Relaxed structures: Fm-3m HfN(100) on Fm-3m Rb2TeCl6(100)

5 cells of HfN(100) on 1 of Rb2TeCl6(100), with [031] along [011]; the film is strained by +0.5% and +0.5% in the plane and +0.1% along its normal. The learned potential PET-MAD placed the film on the substrate, for up to three pairs of terminations. DFT then relaxed up to 6 Å on each side of the interface, with the rest of the substrate held and the rest of the film rigid, and the same atoms of each slab alone.

The interface (24 Cl, 30 Hf, 30 N, 8 Rb and 4 Te atoms), relaxed in r2SCAN+rVV10:
96
Lattice="7.1728 0 0 0 7.1728 0 0 0 48" pbc="T T F"
Cl 3.582 3.591 6.564
Rb 3.583 0.004 7.163
Te 3.588 3.587 9.16
Cl 1.797 1.772 9.26
Cl 5.373 1.769 9.261
Cl 1.802 5.398 9.265
Cl 5.374 5.399 9.261
Rb 0.004 3.582 11.743
Cl 3.589 3.584 11.697
Cl 0 7.171 11.782
Rb 3.587 7.17 11.83
Te 0 0 14.334
Cl 1.796 1.796 14.334
Cl 5.376 1.796 14.334
Cl 1.796 5.376 14.334
Cl 5.376 5.376 14.334
Cl 0 0 16.874
Rb 3.586 0 16.87
Rb 0 3.586 16.87
Cl 3.586 3.586 16.865
Cl 1.79 1.79 19.406
Cl 5.383 1.79 19.406
Te 3.586 3.586 19.406
Cl 1.79 5.383 19.406
Cl 5.383 5.383 19.406
Cl 0.029 0.056 21.947
Rb 7.172 3.629 21.895
Rb 3.582 0.026 21.97
Cl 3.572 3.6 21.966
Cl 5.356 1.855 24.524
Cl 5.36 5.449 24.501
Cl 1.782 1.867 24.593
Cl 1.785 5.447 24.576
Te 7.16 0.068 24.653
Rb 7.099 3.68 26.475
Cl 7.065 6.591 28.24
Hf 7.057 6.615 30.715
N 4.888 0.16 30.799
N 0.601 1.61 30.791
N 3.47 3.029 30.755
N 6.339 4.446 30.79
N 2.053 5.898 30.802
Hf 2.746 0.874 30.886
Hf 5.62 2.305 30.891
Hf 1.321 3.752 30.895
Hf 4.193 5.184 30.888
N 2.759 0.875 32.976
N 5.626 2.318 32.977
N 1.314 3.742 32.979
N 4.181 5.186 32.977
N 7.056 6.616 32.965
Hf 4.92 0.156 33.096
Hf 0.595 1.581 33.095
Hf 3.47 3.03 33.106
Hf 6.343 4.478 33.094
Hf 2.02 5.904 33.097
Hf 2.746 0.882 35.257
Hf 5.618 2.309 35.259
Hf 1.319 3.754 35.259
Hf 4.193 5.182 35.257
Hf 7.056 6.619 35.261
N 4.902 0.16 35.356
N 0.597 1.598 35.355
N 3.469 3.032 35.358
N 6.341 4.466 35.355
N 2.036 5.904 35.356
Hf 4.903 0.164 37.55
N 2.751 0.881 37.55
Hf 0.6 1.599 37.55
N 5.621 2.316 37.55
Hf 3.469 3.033 37.55
N 1.317 3.75 37.55
Hf 6.338 4.468 37.55
N 4.186 5.185 37.55
Hf 2.034 5.902 37.55
N 7.055 6.62 37.55
N 4.906 0.164 39.82
Hf 2.754 0.881 39.798
N 0.602 1.598 39.82
Hf 5.623 2.316 39.798
N 3.472 3.033 39.82
Hf 1.319 3.75 39.798
N 6.341 4.468 39.82
Hf 4.188 5.185 39.798
N 2.037 5.902 39.82
Hf 7.058 6.619 39.798
Hf 4.908 0.165 41.953
Hf 0.604 1.599 41.953
Hf 3.473 3.034 41.953
Hf 6.343 4.468 41.953
Hf 2.039 5.903 41.953
N 2.757 0.882 42.15
N 5.626 2.317 42.15
N 1.322 3.751 42.15
N 4.191 5.186 42.15
N 7.061 6.62 42.15

The strained slab of Fm-3m HfN(100) alone (30 Hf and 30 N atoms), relaxed in r2SCAN+rVV10:
60
Lattice="7.1728 0 0 0 7.1728 0 0 0 25.6" pbc="T T F"
N 4.909 0.398 7.127
N 0.605 1.832 7.127
N 3.474 3.267 7.127
N 6.343 4.701 7.127
N 2.039 6.136 7.127
Hf 2.757 1.115 7.272
Hf 5.626 2.55 7.272
Hf 1.322 3.984 7.272
Hf 4.191 5.419 7.272
Hf 7.06 6.853 7.272
N 2.757 1.115 9.362
N 5.626 2.55 9.362
N 1.322 3.985 9.362
N 4.191 5.419 9.362
N 7.06 6.854 9.362
Hf 4.908 0.398 9.476
Hf 0.605 1.833 9.476
Hf 3.474 3.267 9.476
Hf 6.343 4.702 9.476
Hf 2.039 6.136 9.476
Hf 2.756 1.116 11.633
Hf 5.625 2.55 11.633
Hf 1.322 3.985 11.633
Hf 4.191 5.419 11.633
Hf 7.06 6.854 11.633
N 4.908 0.399 11.731
N 0.605 1.833 11.731
N 3.474 3.268 11.731
N 6.343 4.702 11.731
N 2.039 6.137 11.731
Hf 4.908 0.399 13.922
N 2.756 1.116 13.922
Hf 0.605 1.833 13.922
N 5.626 2.551 13.922
Hf 3.474 3.268 13.922
N 1.322 3.985 13.922
Hf 6.343 4.702 13.922
N 4.191 5.42 13.922
Hf 2.039 6.137 13.922
N 7.06 6.854 13.922
N 4.911 0.399 16.192
Hf 2.759 1.116 16.17
N 0.607 1.833 16.192
Hf 5.628 2.55 16.17
N 3.477 3.268 16.192
Hf 1.324 3.985 16.17
N 6.346 4.702 16.192
Hf 4.193 5.419 16.17
N 2.042 6.137 16.192
Hf 7.063 6.854 16.17
Hf 4.913 0.399 18.325
Hf 0.609 1.834 18.325
Hf 3.478 3.268 18.325
Hf 6.348 4.703 18.325
Hf 2.044 6.137 18.325
N 2.762 1.117 18.521
N 5.631 2.551 18.521
N 1.327 3.986 18.521
N 4.196 5.42 18.521
N 7.066 6.855 18.521
